Relaxed structures: Al3Sc(111) on TiC(001) (rock salt structure)

The metal film is strained to fit the substrate, and the learned potential PET-MAD placed it. DFT then relaxed the substrate's upper half and the film's two nearest planes, with the rest of the film rigid.

The substrate's slab alone (40 C and 40 Ti atoms), relaxed in r2SCAN+rVV10:
80
Lattice="-6.1106 0 0 -3.0553 -15.2766 0 0 0 26.9061" pbc="T T F"
C -7.638 -13.75 5.5
C -4.583 -13.75 5.5
C -7.638 -10.695 5.5
C -4.583 -10.695 5.5
C -4.583 -7.639 5.5
C -1.527 -7.639 5.5
C -4.583 -4.584 5.5
C -1.527 -4.584 5.5
C -4.583 -1.529 5.5
C -1.527 -1.529 5.5
Ti -6.11 -12.222 5.599
Ti -3.055 -12.222 5.599
Ti -6.11 -9.166 5.599
Ti -3.055 -9.166 5.599
Ti -6.11 -6.111 5.599
Ti -3.055 -6.111 5.599
Ti -6.11 -3.056 5.599
Ti -3.055 -3.056 5.599
Ti -3.055 0 5.599
Ti 0 0 5.599
Ti -7.638 -13.749 7.687
Ti -4.583 -13.749 7.687
C -6.111 -12.221 7.687
C -3.055 -12.221 7.687
Ti -7.638 -10.694 7.687
Ti -4.583 -10.694 7.687
C -6.111 -9.166 7.687
C -3.055 -9.166 7.687
Ti -4.583 -7.638 7.687
Ti -1.528 -7.638 7.687
C -6.111 -6.111 7.687
C -3.055 -6.111 7.687
Ti -4.583 -4.583 7.687
Ti -1.528 -4.583 7.687
C -6.111 -3.055 7.687
C -3.055 -3.055 7.687
Ti -4.583 -1.528 7.687
Ti -1.528 -1.528 7.687
C -3.055 0 7.687
C 0 0 7.687
C -7.638 -13.749 9.842
C -4.583 -13.749 9.842
Ti -6.111 -12.221 9.825
Ti -3.055 -12.221 9.825
C -7.638 -10.694 9.842
C -4.583 -10.694 9.842
Ti -6.111 -9.166 9.825
Ti -3.055 -9.166 9.825
C -4.583 -7.638 9.842
C -1.528 -7.638 9.842
Ti -6.111 -6.111 9.825
Ti -3.055 -6.111 9.825
C -4.583 -4.583 9.842
C -1.528 -4.583 9.842
Ti -6.111 -3.055 9.825
Ti -3.055 -3.055 9.825
C -4.583 -1.528 9.842
C -1.528 -1.528 9.842
Ti -3.055 0 9.825
Ti 0 0 9.825
Ti -7.638 -13.749 11.926
Ti -4.583 -13.749 11.926
Ti -7.638 -10.694 11.926
Ti -4.583 -10.694 11.926
Ti -4.583 -7.638 11.926
Ti -1.528 -7.638 11.926
Ti -4.583 -4.583 11.926
Ti -1.528 -4.583 11.926
Ti -4.583 -1.528 11.926
Ti -1.528 -1.528 11.926
C -6.111 -12.22 12.03
C -3.055 -12.22 12.03
C -6.111 -9.165 12.03
C -3.055 -9.165 12.03
C -6.111 -6.11 12.03
C -3.055 -6.11 12.03
C -6.111 -3.054 12.03
C -3.055 -3.054 12.03
C -3.055 0.001 12.03
C 0 0.001 12.03

The strained film alone (36 Al and 12 Sc atoms), relaxed in r2SCAN+rVV10:
48
Lattice="-6.1106 0 0 -3.0553 -15.2766 0 0 0 26.9061" pbc="T T F"
Al -8.278 -12.94 14.223
Al -5.055 -12.939 14.224
Al -6.665 -10.34 14.205
Al -5.223 -7.848 14.223
Al -1.999 -7.846 14.224
Al -3.61 -5.248 14.205
Al -5.055 -2.754 14.224
Al -2.168 -2.755 14.223
Al -0.555 -0.156 14.205
Sc -3.609 -10.356 14.34
Sc -6.664 -5.263 14.34
Sc -3.609 -0.171 14.34
Al -8.242 -14.607 16.603
Al -5.087 -14.605 16.604
Sc -6.665 -12.088 16.617
Al -3.609 -12.112 16.612
Al -5.186 -9.514 16.603
Al -2.031 -9.513 16.604
Al -6.665 -7.02 16.612
Sc -3.61 -6.995 16.617
Al -5.087 -4.421 16.604
Al -2.131 -4.422 16.603
Al -3.609 -1.927 16.612
Sc -0.554 -1.903 16.617
Al -6.663 -13.78 18.971
Sc -3.608 -13.78 18.971
Al -8.191 -11.234 18.971
Al -5.136 -11.234 18.971
Sc -6.663 -8.688 18.971
Al -3.608 -8.688 18.971
Al -5.136 -6.142 18.971
Al -2.08 -6.142 18.971
Al -6.663 -3.596 18.971
Sc -3.608 -3.596 18.971
Al -5.136 -1.05 18.971
Al -2.08 -1.05 18.971
Al -8.191 -12.932 21.326
Al -5.136 -12.932 21.326
Al -6.663 -10.386 21.326
Sc -3.608 -10.386 21.326
Al -5.136 -7.84 21.326
Al -2.08 -7.84 21.326
Sc -6.663 -5.293 21.326
Al -3.608 -5.293 21.326
Al -5.136 -2.747 21.326
Al -2.08 -2.747 21.326
Sc -3.608 -0.201 21.326
Al -0.553 -0.201 21.326
